Relaxed surfaces of Hf3Sr4Ca2S2O10 (P21/c)

Miller indices refer to the conventional cell with roughly a = 20.4 Å, b = 5.8 Å, c = 5.8 Å, beta = 98.2°. A slab's termination, or an adsorbate's site, needn't be the most stable one. Unless it was free, the lattice is the bulk crystal's, which may come from another functional.

A (100) slab (4 Ca, 6 Hf, 20 O, 4 S and 8 Sr atoms), relaxed in r2SCAN:
42
Lattice="5.7767 0 0 0 5.7763 0 0 0 32.9214" pbc="T T F"
S 5.738 0.017 7.681
S 2.927 2.906 7.681
Ca 2.851 0.025 7.961
Ca 0.037 2.913 7.961
O 0.242 2.851 10.277
O 2.646 5.739 10.277
Sr 0.08 0.124 10.521
Sr 2.808 3.012 10.521
O 4.137 1.667 12.171
O 4.528 4.555 12.171
Hf 2.905 0.029 12.338
Hf 5.76 2.917 12.338
O 1.262 1.289 12.583
O 1.626 4.177 12.583
O 3.232 0.104 14.414
Sr 2.879 2.777 14.424
O 5.433 2.992 14.414
Sr 0.009 5.666 14.424
O 1.219 1.246 16.206
O 1.669 4.134 16.206
Hf 2.888 0.027 16.461
Hf 0 2.915 16.461
O 4.108 1.697 16.715
O 4.557 4.585 16.715
Sr 5.767 0.165 18.497
O 0.344 2.839 18.507
Sr 2.898 3.054 18.497
O 2.545 5.727 18.507
O 4.151 1.654 20.339
O 4.514 4.542 20.339
Hf 2.872 0.026 20.583
Hf 0.017 2.914 20.583
O 1.249 1.276 20.75
O 1.64 4.164 20.75
Sr 2.969 2.819 22.4
Sr 5.696 5.707 22.4
O 3.131 0.092 22.645
O 5.534 2.98 22.645
Ca 2.925 0.03 24.96
Ca 5.74 2.918 24.96
S 0.038 0.037 25.241
S 2.85 2.925 25.241
